Relaxed structures: I4/mcm Fe2B(001) on Fd-3m C(100)

1 cell of Fe2B(001) on 4 of C(100), with [100] along [011]; the film is strained by −0.9% and −0.9% in the plane and +1.0% along its normal. The learned potential PET-MAD placed the film on the substrate, for up to three pairs of terminations. DFT then relaxed up to 6 Å on each side of the interface, with the rest of the substrate held and the rest of the film rigid, and the same atoms of each slab alone.

The interface (12 B, 64 C, 24 Fe and 8 H atoms), relaxed in r2SCAN+rVV10:
108
Lattice="5.0329 0 0 0 5.0329 0 0 0 40.96" pbc="T T F"
H 2.271 1.26 6.637
H 4.787 1.26 6.637
H 2.271 3.776 6.637
H 4.787 3.776 6.637
H 1.155 1.256 7.402
H 3.671 1.256 7.402
H 1.155 3.772 7.402
H 3.671 3.772 7.402
C 0.148 1.259 7.654
C 2.665 1.259 7.654
C 0.148 3.776 7.654
C 2.665 3.776 7.654
C 2.511 0.001 8.489
C 5.028 0.001 8.489
C 2.511 2.517 8.489
C 5.028 2.517 8.489
C 1.256 0 9.388
C 3.773 0 9.388
C 1.256 2.517 9.388
C 3.773 2.517 9.388
C 1.259 1.258 10.271
C 3.775 1.258 10.271
C 1.259 3.775 10.271
C 3.775 3.775 10.271
C 0 1.258 11.159
C 2.516 1.258 11.159
C 0 3.774 11.159
C 2.516 3.774 11.159
C 0 0 12.045
C 2.517 0 12.045
C 0 2.517 12.045
C 2.517 2.517 12.045
C 1.258 0 12.934
C 3.775 0 12.934
C 1.258 2.517 12.934
C 3.775 2.517 12.934
C 1.258 1.258 13.824
C 3.775 1.258 13.824
C 1.258 3.775 13.824
C 3.775 3.775 13.824
C 0 1.258 14.714
C 2.517 1.258 14.714
C 0 3.775 14.714
C 2.517 3.775 14.714
C 0 0 15.604
C 2.517 0 15.604
C 0 2.517 15.604
C 2.517 2.517 15.604
C 1.258 0 16.493
C 3.775 0 16.493
C 1.258 2.517 16.493
C 3.775 2.517 16.493
C 1.259 1.257 17.383
C 3.774 1.259 17.381
C 1.255 3.775 17.382
C 3.77 3.774 17.381
C 0.002 1.255 18.274
C 2.52 1.256 18.276
C 2.511 3.775 18.274
C 5.027 3.774 18.274
C 2.514 2.516 19.155
C 5.031 2.515 19.156
C 2.517 5.031 19.158
C 5.03 5.031 19.159
C 3.773 0 20.081
C 1.257 2.514 20.077
C 3.772 2.518 20.066
C 1.257 5.03 20.068
C 1.238 1.253 20.915
C 3.755 1.263 20.916
C 1.273 3.776 20.918
C 3.79 3.77 20.918
Fe 2.275 0.982 22.516
Fe 4.795 1.523 22.515
Fe 2.757 3.486 22.519
Fe 0.242 4.058 22.522
B 1.253 2.51 23.744
B 3.769 5.028 23.745
Fe 0.432 0.83 24.712
Fe 2.948 1.675 24.712
Fe 4.589 3.343 24.708
Fe 2.072 4.193 24.708
B 1.253 2.51 25.766
B 3.769 5.026 25.765
Fe 2.091 0.834 26.836
Fe 4.607 1.669 26.836
Fe 2.931 3.351 26.835
Fe 0.415 4.185 26.835
B 1.253 2.509 27.902
B 3.769 5.026 27.902
Fe 0.412 0.833 28.969
Fe 2.929 1.669 28.969
Fe 4.61 3.35 28.969
Fe 2.093 4.185 28.969
B 1.253 2.509 30.037
B 3.769 5.026 30.037
Fe 2.093 0.833 31.104
Fe 4.61 1.669 31.104
Fe 2.929 3.35 31.104
Fe 0.412 4.185 31.104
B 1.253 2.509 32.171
B 3.769 5.026 32.171
Fe 0.412 0.833 33.239
Fe 2.929 1.669 33.239
Fe 4.61 3.35 33.239
Fe 2.093 4.185 33.239
B 1.253 2.509 34.306
B 3.769 5.026 34.306

The strained slab of I4/mcm Fe2B(001) alone (12 B and 24 Fe atoms), relaxed in r2SCAN+rVV10:
36
Lattice="5.0329 0 0 0 5.0329 0 0 0 25.6" pbc="T T F"
Fe 2.127 0.7 6.938
Fe 4.645 1.463 6.938
Fe 2.891 3.216 6.938
Fe 0.375 3.98 6.938
B 1.251 2.34 8.016
B 3.768 4.856 8.015
Fe 0.411 0.664 9.067
Fe 2.928 1.5 9.067
Fe 4.608 3.18 9.067
Fe 2.092 4.016 9.067
B 1.251 2.34 10.122
B 3.768 4.856 10.122
Fe 2.091 0.664 11.2
Fe 4.608 1.5 11.2
Fe 2.928 3.18 11.2
Fe 0.411 4.016 11.2
B 1.251 2.34 12.266
B 3.768 4.856 12.266
Fe 0.411 0.664 13.334
Fe 2.927 1.499 13.334
Fe 4.608 3.18 13.334
Fe 2.092 4.016 13.334
B 1.251 2.34 14.401
B 3.768 4.856 14.401
Fe 2.092 0.664 15.469
Fe 4.608 1.499 15.469
Fe 2.927 3.18 15.469
Fe 0.411 4.016 15.469
B 1.251 2.34 16.536
B 3.768 4.856 16.536
Fe 0.411 0.664 17.603
Fe 2.927 1.499 17.603
Fe 4.608 3.18 17.603
Fe 2.092 4.016 17.603
B 1.251 2.34 18.671
B 3.768 4.856 18.671

The interface (12 B, 64 C, 24 Fe and 8 H atoms), relaxed in r2SCAN+rVV10:
108
Lattice="5.0329 0 0 0 5.0329 0 0 0 40.32" pbc="T T F"
H 2.271 1.26 6.67
H 4.787 1.26 6.67
H 2.271 3.776 6.67
H 4.787 3.776 6.67
H 1.155 1.256 7.435
H 3.671 1.256 7.435
H 1.155 3.772 7.435
H 3.671 3.772 7.435
C 0.148 1.259 7.687
C 2.665 1.259 7.687
C 0.148 3.776 7.687
C 2.665 3.776 7.687
C 2.511 0.001 8.522
C 5.028 0.001 8.522
C 2.511 2.517 8.522
C 5.028 2.517 8.522
C 1.256 0 9.421
C 3.773 0 9.421
C 1.256 2.517 9.421
C 3.773 2.517 9.421
C 1.259 1.258 10.304
C 3.775 1.258 10.304
C 1.259 3.775 10.304
C 3.775 3.775 10.304
C 0 1.258 11.192
C 2.516 1.258 11.192
C 0 3.774 11.192
C 2.516 3.774 11.192
C 0 0 12.078
C 2.517 0 12.078
C 0 2.517 12.078
C 2.517 2.517 12.078
C 1.258 0 12.967
C 3.775 0 12.967
C 1.258 2.517 12.967
C 3.775 2.517 12.967
C 1.258 1.258 13.857
C 3.775 1.258 13.857
C 1.258 3.775 13.857
C 3.775 3.775 13.857
C 0 1.258 14.747
C 2.517 1.258 14.747
C 0 3.775 14.747
C 2.517 3.775 14.747
C 0 0 15.637
C 2.517 0 15.637
C 0 2.517 15.637
C 2.517 2.517 15.637
C 1.258 0 16.526
C 3.775 0 16.526
C 1.258 2.517 16.526
C 3.775 2.517 16.526
C 1.26 1.257 17.416
C 3.773 1.26 17.417
C 1.258 3.772 17.415
C 3.776 3.777 17.416
C 2.516 1.257 18.312
C 5.032 1.255 18.307
C 0.002 3.771 18.311
C 2.516 3.775 18.308
C 0.017 2.511 19.194
C 2.532 2.517 19.194
C 2.504 5.032 19.195
C 5.018 5.032 19.193
C 1.234 0.051 20.107
C 3.8 2.465 20.109
C 1.285 2.565 20.109
C 3.753 4.981 20.111
C 3.732 1.183 20.958
C 1.303 1.332 20.957
C 3.82 3.698 20.958
C 1.216 3.849 20.955
B 2.515 1.253 21.982
B 0.003 3.77 21.982
Fe 4.2 0.486 22.895
Fe 0.83 2.016 22.895
Fe 3.351 3.003 22.895
Fe 1.688 4.532 22.895
B 2.516 1.252 23.899
B 0.002 3.768 23.899
Fe 0.842 0.401 25.019
Fe 4.192 2.104 25.02
Fe 1.677 2.917 25.019
Fe 3.359 4.621 25.02
B 2.517 1.252 26.106
B 0.001 3.769 26.106
Fe 4.193 0.412 27.153
Fe 0.841 2.093 27.153
Fe 3.358 2.928 27.153
Fe 1.676 4.609 27.153
B 2.517 1.252 28.221
B 0.001 3.769 28.221
Fe 0.841 0.412 29.288
Fe 4.193 2.093 29.288
Fe 1.676 2.928 29.288
Fe 3.358 4.609 29.288
B 2.517 1.252 30.356
B 0.001 3.769 30.356
Fe 4.193 0.412 31.423
Fe 0.841 2.093 31.423
Fe 3.358 2.928 31.423
Fe 1.676 4.609 31.423
B 2.517 1.252 32.49
B 0.001 3.769 32.49
Fe 0.841 0.412 33.558
Fe 4.193 2.093 33.558
Fe 1.676 2.928 33.558
Fe 3.358 4.609 33.558

The strained slab of I4/mcm Fe2B(001) alone (12 B and 24 Fe atoms), relaxed in r2SCAN+rVV10:
36
Lattice="5.0329 0 0 0 5.0329 0 0 0 25.6" pbc="T T F"
B 2.512 1.252 7.272
B 5.029 3.769 7.272
Fe 4.179 0.403 7.965
Fe 0.846 2.102 7.965
Fe 3.363 2.919 7.965
Fe 1.663 4.619 7.965
B 2.512 1.253 9.125
B 5.029 3.769 9.125
Fe 0.834 0.415 10.131
Fe 4.191 2.09 10.131
Fe 1.675 2.932 10.131
Fe 3.35 4.607 10.131
B 2.512 1.253 11.197
B 5.029 3.769 11.197
Fe 4.188 0.412 12.266
Fe 0.837 2.094 12.266
Fe 3.353 2.929 12.266
Fe 1.672 4.61 12.266
B 2.512 1.253 13.334
B 5.029 3.769 13.334
Fe 0.837 0.412 14.401
Fe 4.188 2.094 14.401
Fe 1.672 2.929 14.401
Fe 3.353 4.61 14.401
B 2.512 1.253 15.469
B 5.029 3.769 15.469
Fe 4.188 0.412 16.536
Fe 0.837 2.094 16.536
Fe 3.353 2.929 16.536
Fe 1.672 4.61 16.536
B 2.512 1.253 17.603
B 5.029 3.769 17.603
Fe 0.837 0.412 18.671
Fe 4.188 2.094 18.671
Fe 1.672 2.929 18.671
Fe 3.353 4.61 18.671

The interface (12 B, 64 C, 24 Fe and 8 H atoms), relaxed in r2SCAN+rVV10:
108
Lattice="5.0329 0 0 0 5.0329 0 0 0 40.96" pbc="T T F"
H 2.271 1.26 6.505
H 4.787 1.26 6.505
H 2.271 3.776 6.505
H 4.787 3.776 6.505
H 1.155 1.256 7.27
H 3.671 1.256 7.27
H 1.155 3.772 7.27
H 3.671 3.772 7.27
C 0.148 1.259 7.522
C 2.665 1.259 7.522
C 0.148 3.776 7.522
C 2.665 3.776 7.522
C 2.511 0.001 8.357
C 5.028 0.001 8.357
C 2.511 2.517 8.357
C 5.028 2.517 8.357
C 1.256 0 9.256
C 3.773 0 9.256
C 1.256 2.517 9.256
C 3.773 2.517 9.256
C 1.259 1.258 10.139
C 3.775 1.258 10.139
C 1.259 3.775 10.139
C 3.775 3.775 10.139
C 0 1.258 11.027
C 2.516 1.258 11.027
C 0 3.774 11.027
C 2.516 3.774 11.027
C 0 0 11.913
C 2.517 0 11.913
C 0 2.517 11.913
C 2.517 2.517 11.913
C 1.258 0 12.803
C 3.775 0 12.803
C 1.258 2.517 12.803
C 3.775 2.517 12.803
C 1.258 1.258 13.692
C 3.775 1.258 13.692
C 1.258 3.775 13.692
C 3.775 3.775 13.692
C 0 1.258 14.582
C 2.517 1.258 14.582
C 0 3.775 14.582
C 2.517 3.775 14.582
C 0 0 15.472
C 2.517 0 15.472
C 0 2.517 15.472
C 2.517 2.517 15.472
C 1.258 0 16.361
C 3.775 0 16.361
C 1.258 2.517 16.361
C 3.775 2.517 16.361
C 1.268 1.258 17.247
C 3.765 1.258 17.248
C 1.265 3.776 17.252
C 3.769 3.773 17.252
C 0 1.257 18.1
C 0 3.774 18.121
C 2.516 1.258 18.181
C 2.518 3.775 18.164
C 5.029 0.029 18.974
C 0.004 2.485 18.974
C 2.519 2.545 19.08
C 2.515 5.005 19.081
C 3.812 0.009 19.942
C 1.221 2.505 19.94
C 3.822 2.524 19.941
C 1.211 5.023 19.94
C 1.192 1.24 20.777
C 3.839 1.274 20.779
C 0.806 3.758 20.753
C 4.225 3.788 20.756
B 0 1.262 21.825
Fe 1.707 0.373 22.614
Fe 3.325 2.166 22.615
Fe 0.929 3.059 22.675
Fe 4.095 4.511 22.672
B 0 1.268 23.611
B 2.513 3.784 23.865
Fe 3.385 0.46 24.797
Fe 1.645 2.075 24.798
Fe 4.224 2.893 24.803
Fe 0.804 4.675 24.804
B 2.514 3.785 25.791
B 5.03 1.268 25.98
Fe 1.693 0.415 26.937
Fe 3.335 2.122 26.937
Fe 0.853 2.963 26.933
Fe 4.174 4.608 26.933
B 5.03 1.269 28.001
B 2.514 3.785 28.001
Fe 3.355 0.428 29.069
Fe 1.673 2.109 29.069
Fe 4.19 2.945 29.069
Fe 0.838 4.626 29.069
B 5.03 1.269 30.136
B 2.514 3.785 30.136
Fe 1.673 0.428 31.203
Fe 3.355 2.109 31.203
Fe 0.838 2.945 31.203
Fe 4.19 4.626 31.203
B 5.03 1.269 32.271
B 2.514 3.785 32.271
Fe 3.355 0.428 33.338
Fe 1.673 2.109 33.338
Fe 4.19 2.945 33.338
Fe 0.838 4.626 33.338
B 2.514 3.785 34.406

The strained slab of I4/mcm Fe2B(001) alone (12 B and 24 Fe atoms), relaxed in r2SCAN+rVV10:
36
Lattice="5.0329 0 0 0 5.0329 0 0 0 25.92" pbc="T T F"
B 5.031 1.277 6.896
Fe 1.671 0.39 7.615
Fe 3.358 2.164 7.614
Fe 0.885 2.95 7.615
Fe 4.144 4.637 7.614
B 5.031 1.277 8.717
B 2.515 3.793 8.764
Fe 3.363 0.448 9.761
Fe 1.667 2.106 9.761
Fe 4.202 2.945 9.761
Fe 0.827 4.641 9.761
B 5.031 1.277 10.85
B 2.515 3.793 10.773
Fe 1.68 0.431 11.892
Fe 3.349 2.123 11.892
Fe 0.844 2.959 11.892
Fe 4.185 4.628 11.892
B 5.031 1.277 12.96
B 2.515 3.793 12.96
Fe 3.355 0.436 14.027
Fe 1.674 2.117 14.027
Fe 4.191 2.953 14.027
Fe 0.839 4.634 14.027
B 5.031 1.277 15.095
B 2.515 3.793 15.095
Fe 1.674 0.436 16.162
Fe 3.355 2.117 16.162
Fe 0.839 2.953 16.162
Fe 4.191 4.634 16.162
B 5.031 1.277 17.23
B 2.515 3.793 17.23
Fe 3.355 0.436 18.297
Fe 1.674 2.117 18.297
Fe 4.191 2.953 18.297
Fe 0.839 4.634 18.297
B 2.515 3.793 19.365
